Relaxed surfaces of Al2CdB3 (P-3m1)

Miller indices refer to the conventional cell with roughly a = 3.0 Å, c = 17.4 Å. A slab's termination, or an adsorbate's site, needn't be the most stable one. Unless it was free, the lattice is the bulk crystal's, which may come from another functional.

A (0001) slab (4 Al, 6 B and 2 Cd atoms), relaxed in r2SCAN:
12
Lattice="2.9877 0 0 -1.4939 2.5875 0 0 0 29.4183" pbc="T T F"
Cd 1.494 0.862 7.18
Al 0 0 9.728
B 0 1.725 11.438
B 1.494 0.862 11.452
Al 0 0 13.058
B 1.494 0.862 14.7
B 0 1.725 14.719
Al 0 0 16.36
B 1.494 0.862 17.981
B 0 1.725 17.966
Al 0 0 19.69
Cd 0 1.725 22.239

A (11-22) slab (32 Al, 48 B and 16 Cd atoms), relaxed in r2SCAN with the first 38 atoms held:
96
Lattice="5.1749 0 0 0 18.1027 0 0 0 27.1757" pbc="T T F"
B 0.862 16.87 11.378
B 4.312 16.87 11.378
Cd 3.45 9.207 11.61
Al 2.587 0.395 11.65
B 0.862 2.011 11.921
B 4.312 1.975 11.915
Al 0 11.705 12.028
Al 2.587 3.685 12.201
B 1.725 13.379 12.308
B 3.45 13.415 12.314
Cd 4.312 6.183 12.619
Al 0 14.995 12.579
B 1.725 16.623 12.851
B 3.45 16.624 12.851
Al 0 0.149 13.124
Cd 0.862 8.961 13.084
B 1.725 1.729 13.388
B 3.45 1.765 13.394
Al 2.587 11.459 13.502
Al 0 3.439 13.674
B 4.312 13.133 13.782
B 0.862 13.169 13.788
Cd 1.725 5.937 14.092
Al 2.587 14.749 14.052
B 0.862 16.377 14.325
B 4.312 16.377 14.325
Cd 3.45 8.714 14.557
Al 2.587 18.005 14.597
B 0.862 1.518 14.867
B 4.312 1.482 14.861
Al 0 11.212 14.975
Al 2.587 3.192 15.148
B 1.725 12.886 15.255
B 3.45 12.922 15.261
Al 0 14.502 15.525
Cd 4.312 5.69 15.566
B 1.725 16.13 15.798
B 3.45 16.13 15.798
Al 2.565 13.406 7.168
Cd 2.216 10.819 7.765
B 4.327 14.339 7.903
B 0.83 14.385 7.91
Al 2.583 16.053 7.905
Al 2.57 0.792 8.4
B 0.828 17.413 8.438
B 4.32 17.434 8.439
Al 2.601 3.56 8.684
Cd 4.762 9.87 8.924
B 0.85 2.389 8.96
B 4.366 2.438 8.977
Al 0.017 12.55 8.954
Cd 2.149 8.322 9.057
B 1.717 14.022 9.375
B 3.445 14.013 9.37
Al 5.154 15.625 9.514
Cd 4.815 7.081 9.878
B 1.721 17.152 9.921
B 3.437 17.153 9.92
Al 5.17 0.656 10.048
Cd 2.207 5.76 10.261
B 1.742 2.157 10.437
B 3.455 2.194 10.444
Al 0.071 3.809 10.607
Al 2.595 12.041 10.553
B 0.855 13.67 10.842
B 4.311 13.657 10.841
Al 2.582 15.279 11.071
Al 0.006 17.721 16.104
B 1.732 1.228 16.334
B 3.451 1.24 16.334
Al 5.167 2.857 16.623
Al 2.516 11.088 16.568
B 0.846 12.741 16.739
B 4.308 12.704 16.732
Cd 0.381 9.137 16.915
Al 2.592 14.242 17.127
Cd 2.948 7.816 17.297
B 0.866 15.848 17.255
B 4.325 15.847 17.255
Al 2.609 17.375 17.661
B 0.87 0.875 17.801
B 4.317 0.885 17.806
Cd 0.438 6.576 18.119
Al 2.57 2.348 18.221
B 1.737 12.509 18.216
B 3.396 12.46 18.199
Cd 3 5.028 18.252
Al 5.161 11.338 18.491
B 1.76 15.587 18.738
B 3.442 15.566 18.737
Al 0.017 14.106 18.776
B 1.758 0.512 19.266
B 3.435 0.558 19.272
Al 0.005 16.947 19.27
Cd 0.371 4.078 19.41
Al 0.023 1.491 20.008

A (10-13) slab (20 Al, 30 B and 10 Cd atoms), relaxed in r2SCAN with the first 24 atoms held:
60
Lattice="2.9877 0 0 1.4939 19.4688 0 0 0 27.0142" pbc="T T F"
Cd 2.988 5.52 11.364
B 1.494 16.718 11.53
Al 2.988 14.86 11.662
B 1.494 13.014 11.8
Al 2.988 2.51 11.936
B 1.494 0.576 12.036
B 2.988 12.703 12.606
Al 1.494 10.769 12.705
B 2.988 0.265 12.841
Al 2.988 17.888 12.979
B 1.494 16.03 13.112
Cd 1.494 7.759 13.278
Cd 1.494 4.488 13.737
B 2.988 15.686 13.903
Al 1.494 13.828 14.035
B 2.988 11.982 14.173
Al 1.494 1.478 14.309
B 1.494 19.013 14.408
B 1.494 11.672 14.979
Al 2.988 9.738 15.078
B 2.988 18.703 15.214
Al 1.494 16.856 15.352
B 2.988 14.998 15.484
Cd 2.988 6.727 15.65
Al 2.988 3.298 6.451
B 1.494 1.863 7.176
Al 2.988 19.22 7.53
Cd 1.494 5.463 7.698
B 2.988 1.759 7.966
B 1.494 17.927 8.39
Cd 2.988 7.542 9.033
Al 1.494 15.8 9.123
Al 1.494 3.136 9.21
B 2.988 17.696 9.153
B 2.988 14.252 9.525
B 2.988 1.532 9.686
Cd 1.494 9.739 10.071
Al 2.988 12.102 10.247
B 1.494 13.813 10.22
B 1.494 1.247 10.476
Al 1.494 18.914 10.512
B 2.988 17.085 10.771
B 1.494 14.631 16.243
B 1.494 11 16.538
Al 2.988 12.802 16.502
Al 2.988 0.145 16.768
B 2.988 17.903 16.794
Cd 1.494 2.508 16.943
B 2.988 10.715 17.328
B 1.494 17.464 17.489
Al 1.494 9.112 17.804
B 1.494 14.02 17.861
Al 2.988 15.916 17.891
Cd 2.988 4.705 17.981
B 2.988 13.789 18.624
B 2.988 10.488 19.049
Cd 1.494 6.784 19.316
Al 1.494 12.496 19.484
B 1.494 10.385 19.838
Al 2.988 8.95 20.563

A (10-13) slab (32 Al, 48 B and 16 Cd atoms), relaxed in r2SCAN with the first 24 atoms held:
96
Lattice="2.9877 0 0 1.4939 19.4688 0 0 0 34.1329" pbc="T T F"
B 1.494 11.672 14.979
Al 2.988 9.738 15.078
B 2.988 18.703 15.214
Al 1.494 16.856 15.352
B 2.988 14.998 15.484
Cd 2.988 6.727 15.65
Cd 2.988 3.457 16.11
B 1.494 14.655 16.276
Al 2.988 12.797 16.408
B 1.494 10.95 16.546
Al 2.988 0.446 16.682
B 2.988 17.981 16.781
B 2.988 10.64 17.352
Al 1.494 8.706 17.451
B 1.494 17.671 17.587
Al 2.988 15.825 17.725
B 1.494 13.967 17.857
Cd 1.494 5.696 18.023
Cd 1.494 2.425 18.482
B 2.988 13.623 18.648
Al 1.494 11.765 18.781
B 2.988 9.919 18.919
Al 2.988 18.883 19.055
B 1.494 16.95 19.154
Al 2.988 3.468 6.538
B 1.493 2.06 7.325
Cd 1.503 5.727 7.523
Al 2.987 19.434 7.596
B 2.987 2.016 8.139
B 1.493 18.179 8.491
Cd 2.997 7.82 8.868
Al 1.494 3.386 9.249
Al 1.494 16.045 9.203
B 2.987 17.946 9.256
B 2.988 14.502 9.604
B 2.987 1.841 9.885
Cd 1.5 10.031 9.898
Al 2.988 12.334 10.287
B 1.494 14.045 10.293
Al 1.494 19.173 10.609
B 1.493 1.514 10.651
B 2.988 17.297 10.85
Cd 1.506 5.814 10.853
B 1.493 16.943 11.629
Al 2.988 15.105 11.741
B 1.494 13.219 11.859
Al 2.986 2.663 12.098
B 1.493 0.794 12.199
Cd 3.002 8.043 12.553
B 2.988 12.763 12.59
Al 1.494 10.787 12.724
B 2.987 0.425 12.957
Al 2.987 18.062 13.005
B 1.494 16.156 13.168
Cd 1.491 4.707 13.672
B 2.988 15.755 13.939
Al 1.494 13.859 14.037
B 2.988 12.014 14.17
Al 1.492 1.549 14.434
B 1.494 19.086 14.465
Al 2.99 7.604 19.698
B 1.494 9.535 19.668
B 2.988 16.607 19.963
Al 1.494 14.763 20.096
B 2.988 12.866 20.194
Cd 2.991 4.446 20.461
B 1.494 12.466 20.964
Al 2.988 10.559 21.128
B 1.494 8.727 21.175
Al 1.494 17.835 21.409
B 2.987 15.858 21.543
Cd 1.479 1.109 21.58
B 2.988 8.358 21.934
Al 1.495 6.489 22.035
B 1.493 15.403 22.274
Al 2.988 13.517 22.392
B 1.494 11.678 22.504
Cd 2.976 3.339 23.28
B 2.988 11.324 23.283
B 2.988 7.638 23.482
Al 1.494 9.449 23.524
B 1.494 14.576 23.84
Al 2.987 16.287 23.845
B 1.494 7.311 24.248
Cd 1.488 18.59 24.235
B 2.988 14.119 24.529
Al 2.988 5.766 24.884
B 2.988 10.675 24.877
Al 1.494 12.576 24.93
Cd 1.485 1.332 25.265
B 1.494 10.442 25.642
B 1.494 7.137 25.994
Al 2.988 9.188 26.537
Cd 2.979 3.425 26.61
B 2.988 7.092 26.808
Al 1.494 5.684 27.595

A (11-23) slab (32 Al, 48 B and 16 Cd atoms), relaxed in r2SCAN with the first 36 atoms held:
96
Lattice="5.1749 0 0 2.5875 18.4083 0 0 0 25.7365" pbc="T T F"
B 4.312 13.763 10.736
B 6.037 13.799 10.745
B 0.862 2.099 10.889
B 4.312 2.064 10.88
Al 2.587 15.352 11.135
Cd 3.45 9.297 11.155
Al 2.587 3.745 11.302
B 4.312 16.953 11.537
B 6.037 16.954 11.537
Al 5.175 11.754 11.772
Al 5.175 0.146 11.939
Cd 4.312 6.202 11.918
B 3.45 13.435 12.194
B 6.9 13.4 12.185
B 1.725 1.7 12.329
B 3.45 1.735 12.338
Cd 6.037 8.933 12.604
Al 5.175 14.989 12.584
Al 5.175 3.381 12.751
B 3.45 16.59 12.986
B 6.9 16.59 12.986
Al 2.587 11.39 13.221
Cd 1.725 5.838 13.367
Al 5.175 18.191 13.388
B 4.312 13.036 13.634
B 6.037 13.071 13.643
B 4.312 1.336 13.778
B 0.862 1.372 13.787
Al 2.587 14.625 14.033
Cd 3.45 8.57 14.053
Al 2.587 3.018 14.2
B 4.312 16.226 14.435
B 6.037 16.226 14.435
Al 5.175 11.026 14.67
Cd 4.312 5.474 14.816
Al 2.587 17.827 14.837
Al 2.571 13.694 7.071
Al 2.563 1.087 7.282
B 3.361 18.232 7.301
B 6.953 18.244 7.303
Cd 2.142 11.116 7.408
Al 2.601 3.931 7.81
B 4.319 14.647 7.849
Al 2.576 16.214 7.848
B 6.017 14.689 7.861
B 0.839 2.788 8.004
B 4.376 2.834 8.028
Cd 2.096 8.583 8.549
Cd 4.698 10.149 8.505
B 4.308 17.683 8.629
B 6.015 17.677 8.628
Al 5.203 12.807 8.75
Al 5.172 0.949 9.005
Cd 4.765 7.286 9.237
B 3.446 14.218 9.301
B 6.897 14.237 9.308
B 1.747 2.386 9.423
B 3.449 2.424 9.437
Cd 2.171 5.98 9.592
Al 5.154 15.803 9.565
Al 5.242 4.032 9.775
B 3.437 17.351 10.103
B 6.898 17.364 10.106
Al 2.595 12.184 10.323
Al 2.584 0.506 10.429
B 3.433 12.676 15.052
B 6.909 12.69 15.055
B 1.732 0.968 15.222
B 3.451 0.983 15.225
Al 5.174 14.294 15.495
Al 5.169 2.586 15.653
B 3.453 15.814 15.876
B 6.9 15.835 15.882
Al 2.548 10.928 16.342
Cd 5.755 8.871 16.435
Al 5.19 17.388 16.432
B 4.315 12.381 16.485
B 6.018 12.424 16.492
B 0.87 0.536 16.659
B 4.315 0.564 16.667
Cd 3.13 7.55 16.748
Al 2.554 2.016 17.169
Cd 5.745 6.242 17.384
B 4.313 15.551 17.384
B 6.048 15.562 17.38
Cd 3.107 4.68 17.497
Al 2.583 14.295 17.604
Al 2.584 17.059 17.933
B 1.735 12.286 18.004
B 3.415 12.255 17.993
B 1.752 0.137 18.123
B 3.437 0.19 18.134
Al 5.168 10.939 18.124
Al 5.168 13.647 18.231
Cd 5.662 3.693 18.494
Al 5.197 1.127 18.921

A (11-21) slab (28 Al, 42 B and 14 Cd atoms), relaxed in r2SCAN with the first 32 atoms held:
84
Lattice="5.1749 0 0 2.5875 17.9168 0 0 0 24.5895" pbc="T T F"
Al 5.175 15.898 10.445
B 3.45 17.543 10.583
B 6.9 17.543 10.583
Al 2.587 1.271 10.721
B 0.862 2.904 10.857
B 4.312 2.868 10.854
Al 2.587 4.595 10.999
Cd 4.312 7.119 11.21
Cd 6.037 9.926 11.445
Al 2.587 12.45 11.656
B 4.312 14.141 11.798
B 6.037 14.177 11.801
Al 2.587 15.774 11.934
B 4.312 17.418 12.072
B 6.037 17.419 12.072
Al 5.175 1.147 12.209
B 1.725 2.743 12.343
B 3.45 2.78 12.346
Al 5.175 4.471 12.488
Cd 1.725 6.995 12.699
Cd 3.45 9.801 12.934
Al 5.175 12.325 13.145
B 6.9 14.016 13.286
B 3.45 14.053 13.289
Al 5.175 15.649 13.423
B 3.45 17.294 13.56
B 6.9 17.294 13.56
Al 2.587 1.022 13.698
B 4.312 2.619 13.832
B 0.862 2.655 13.835
Al 2.587 4.346 13.976
Cd 4.312 6.87 14.187
Al 5.16 13.7 6.75
Al 5.166 16.478 7.221
B 6.926 14.733 7.348
B 3.416 14.771 7.351
Al 2.564 1.51 7.496
B 0.822 -0.001 7.623
B 4.322 0.017 7.622
Al 2.577 4.405 7.611
Cd 4.871 11.16 7.64
B 0.838 3.211 7.899
B 4.364 3.28 7.917
Al 2.609 12.968 8.517
Cd 2.285 10.103 8.763
B 4.313 14.547 8.829
B 6.031 14.534 8.824
Al 2.57 16.183 8.814
Cd 2.196 6.903 8.894
Cd 4.869 8.589 8.872
Al 5.167 1.501 9.069
B 4.313 17.74 9.111
B 6.018 17.733 9.112
B 1.744 3.007 9.372
B 3.445 3.037 9.38
Al 5.249 4.687 9.52
Al 5.176 12.67 10.176
B 3.443 14.292 10.311
B 6.904 14.272 10.31
Cd 6.121 9.901 14.498
Al 2.556 12.375 14.744
B 4.315 13.939 14.788
B 6.025 13.958 14.791
B 4.317 17.169 15.034
B 6.025 17.169 15.034
Al 2.573 15.557 15.05
Al 5.171 0.852 15.314
B 1.741 2.426 15.314
B 3.451 2.46 15.312
Al 5.236 4.077 15.565
B 3.412 13.909 16.271
B 6.922 13.893 16.277
Cd 2.282 5.885 16.547
B 3.417 17.051 16.528
B 6.917 17.07 16.533
Al 5.172 15.605 16.681
B 0.844 2.265 16.792
B 4.363 2.314 16.791
Al 2.573 0.57 16.933
Cd 4.95 7.387 16.903
Cd 2.329 8.764 16.853
Al 5.165 12.894 16.896
Cd 4.723 10.279 17.064
Al 2.593 3.334 17.362

A (11-23) slab (32 Al, 48 B and 16 Cd atoms), relaxed in r2SCAN with the first 44 atoms held:
96
Lattice="5.1749 0 0 2.5875 18.4083 0 0 0 28.1837" pbc="T T F"
Cd 3.45 8.57 11.537
Al 2.587 14.625 11.517
Al 2.587 3.018 11.683
B 4.312 16.226 11.918
B 6.037 16.226 11.918
Al 5.175 11.026 12.153
Cd 4.312 5.474 12.3
Al 2.587 17.827 12.32
B 3.45 12.708 12.575
B 6.9 12.672 12.567
B 1.725 0.973 12.71
B 3.45 1.008 12.719
Cd 6.037 8.206 12.986
Al 5.175 14.261 12.965
Al 5.175 2.654 13.132
B 3.45 15.863 13.367
B 6.9 15.862 13.367
Al 2.587 10.662 13.602
Cd 1.725 5.111 13.749
Al 5.175 17.464 13.769
B 4.312 12.308 14.016
B 6.037 12.344 14.024
B 0.862 0.644 14.168
B 4.312 0.609 14.159
Cd 3.45 7.842 14.435
Al 2.587 13.898 14.414
Al 2.587 2.29 14.581
B 4.312 15.499 14.816
B 6.037 15.499 14.816
Al 5.175 10.299 15.051
Cd 4.312 4.747 15.198
Al 2.587 17.1 15.218
B 1.725 11.945 15.464
B 3.45 11.98 15.473
B 1.725 0.245 15.608
B 3.45 0.281 15.617
Cd 6.037 7.478 15.884
Al 5.175 13.534 15.863
Al 5.175 1.927 16.03
B 3.45 15.135 16.265
B 6.9 15.135 16.265
Al 2.587 9.935 16.5
Cd 1.725 4.383 16.647
Al 5.175 16.736 16.667
Al 2.558 13.13 7.502
Cd 1.961 10.463 7.91
B 4.327 14.055 8.268
B 6.008 14.111 8.284
Al 2.581 15.773 8.414
Cd 4.491 9.493 8.978
Al 5.165 0.204 9.15
Al 5.194 12.181 9.139
B 4.325 17.136 9.067
B 6.007 17.111 9.062
Cd 1.805 7.89 9.226
Al 5.204 2.986 9.619
B 3.449 13.59 9.702
B 6.895 13.598 9.708
B 1.779 1.812 9.859
B 3.439 1.824 9.853
Al 5.155 15.222 9.965
Cd 1.365 5.409 10.374
B 3.439 16.679 10.503
B 6.898 16.689 10.504
Al 2.627 11.503 10.689
Al 5.187 18.337 10.748
B 4.318 13.083 11.13
B 6.031 13.085 11.13
B 0.867 1.407 11.287
B 4.329 1.411 11.286
B 4.308 11.546 16.897
B 6.02 11.542 16.898
B 3.445 18.278 17.054
B 6.906 18.277 17.054
Al 2.575 13.024 17.436
Al 2.548 1.449 17.495
B 4.324 14.682 17.68
B 6.039 14.673 17.68
Cd 3.81 7.544 17.809
Al 2.608 16.139 18.219
B 1.736 11.128 18.33
B 3.396 11.141 18.325
B 4.314 17.772 18.482
B 6.042 17.763 18.476
Al 5.146 9.967 18.564
Al 5.156 0.772 19.044
Cd 3.37 5.063 18.958
Al 5.185 12.749 19.034
B 3.438 14.225 19.116
B 6.931 14.25 19.122
Cd 0.684 3.46 19.205
Al 5.182 15.588 19.769
B 3.436 17.306 19.916
B 6.929 17.25 19.9
Cd 3.214 2.49 20.273
Al 5.204 18.231 20.681

A (01-17) slab (24 Al, 36 B and 12 Cd atoms), relaxed in r2SCAN with the first 30 atoms held:
72
Lattice="2.9877 0 0 -1.4939 25.4329 0 0 0 27.5116" pbc="T T F"
B 0 24.819 11.334
B 1.494 20.693 11.834
Al 1.494 18.247 11.857
B 0 4.74 12.045
Al 0 7.186 12.021
B 1.494 0.614 12.545
Al 1.494 3.002 12.58
B 1.494 5.38 12.624
Cd 0 11.421 12.639
Cd 0 15.855 13.056
B 1.494 21.895 13.071
Al 1.494 24.274 13.115
B 0 1.229 13.15
Al 0 20.09 13.674
B 0 22.535 13.65
Al 1.494 9.029 13.838
B 1.494 6.583 13.861
B 0 2.457 14.361
Al 0 4.844 14.397
B 0 7.223 14.441
Cd 1.494 13.264 14.456
Al 1.494 0.684 14.931
Cd 1.494 17.697 14.872
B 0 23.738 14.887
B 1.494 3.071 14.967
Al 1.494 21.932 15.49
B 1.494 24.378 15.467
B 0 8.426 15.678
Al 0 10.871 15.654
B 1.494 4.299 16.178
Cd 1.494 5.418 7.378
Al 0 3.157 8.417
B 0 0.864 8.559
Al 0.001 24.661 8.785
Cd 0 7.604 8.893
B 1.494 1.528 9.047
B 0 22.268 9.087
Al 1.494 20.617 9.349
B 1.494 18.14 9.646
B 1.494 22.908 9.572
Al 0 16.544 10.026
B 0 18.783 10.074
B 1.494 2.847 10.235
Al 1.494 5.304 10.279
Al 0 1.092 10.789
B 0 3.494 10.821
Cd 1.494 9.486 10.76
B 1.494 24.193 10.756
Cd 1.496 13.82 10.993
B 0 20.027 11.309
Al 0 22.423 11.317
Al 1.494 6.695 16.194
B 1.494 9.091 16.203
Cd -0.002 15.298 16.519
B 0 0.191 16.69
Al 0 2.593 16.722
B 0 4.925 16.756
Cd 0 19.632 16.752
Al 0 23.814 17.233
B 1.494 0.838 17.277
B 1.494 10.335 17.437
Al 1.494 12.574 17.485
B 0 6.21 17.939
B 0 10.978 17.866
Al 0 8.501 18.163
B 1.494 6.85 18.425
B 1.493 2.157 18.465
Cd 1.494 21.515 18.619
Al 1.493 4.457 18.726
B 0 2.821 18.952
Al 0 0.528 19.095
Cd 0 23.701 20.133

A (01-18) slab (28 Al, 42 B and 14 Cd atoms), relaxed in r2SCAN with the first 48 atoms held:
84
Lattice="2.9877 0 0 0 27.336 0 0 0 29.7108" pbc="T T F"
B 1.494 26.683 11.757
Al 0 7.175 11.925
Al 1.494 24.299 11.88
B 1.494 21.922 11.994
B 0 4.737 12.111
Cd 0 11.442 12.26
Cd 0 15.894 12.381
B 0 22.599 12.53
B 1.494 5.414 12.646
Al 0 20.161 12.716
Al 1.494 3.038 12.76
B 1.494 0.653 12.884
B 0 1.306 13.447
Al 1.494 9.135 13.615
Al 0 26.258 13.57
B 0 23.881 13.684
B 1.494 6.696 13.801
Cd 1.494 13.401 13.95
Cd 1.494 17.853 14.071
B 1.494 24.558 14.22
B 0 7.373 14.336
Al 1.494 22.12 14.406
Al 0 4.997 14.45
B 0 2.612 14.574
B 1.494 3.266 15.137
Al 1.494 0.881 15.26
Al 0 11.094 15.305
B 1.494 25.841 15.374
B 0 8.655 15.491
Cd 0 15.361 15.64
Cd 0 19.813 15.761
B 0 26.518 15.91
B 1.494 9.332 16.026
Al 1.494 6.956 16.14
Al 0 24.079 16.096
B 1.494 4.572 16.264
B 0 5.225 16.827
Al 0 2.84 16.95
Al 1.494 13.053 16.995
B 0 0.464 17.064
B 1.494 10.615 17.181
Cd 1.494 17.32 17.33
Cd 1.494 21.772 17.451
B 1.494 1.141 17.6
B 0 11.292 17.716
Al 0 8.915 17.83
Al 1.494 26.039 17.786
B 0 6.531 17.954
Cd 1.494 5.109 7.406
Al 0 2.936 8.601
Cd 0 7.394 8.785
B 0 0.649 8.912
Al 1.494 26.359 9.243
B 1.494 1.356 9.329
B 1.494 24 9.663
Al 0 22.37 10.027
B 0 24.667 10.117
Al 1.494 5.177 10.317
B 1.494 2.752 10.436
Cd 1.494 9.405 10.528
B 0 19.941 10.469
Al 1.494 18.377 10.889
B 1.494 20.601 10.872
B 0 3.415 10.979
Al 0 1.022 11.114
B 0 26.024 11.213
B 1.494 7.19 18.498
Al 1.494 4.856 18.597
B 1.494 2.463 18.732
B 0 12.613 18.839
Al 0 14.837 18.822
B 1.494 13.273 19.242
Cd 0 23.809 19.183
B 0 3.126 19.275
Al 0 0.701 19.393
B 1.494 8.547 19.594
Al 1.494 10.844 19.683
B 0 9.214 20.047
B 0 4.522 20.382
Al 0 6.855 20.467
B 1.494 5.229 20.798
Cd 1.494 25.82 20.926
Al 1.494 2.942 21.11
Cd 0 0.769 22.305
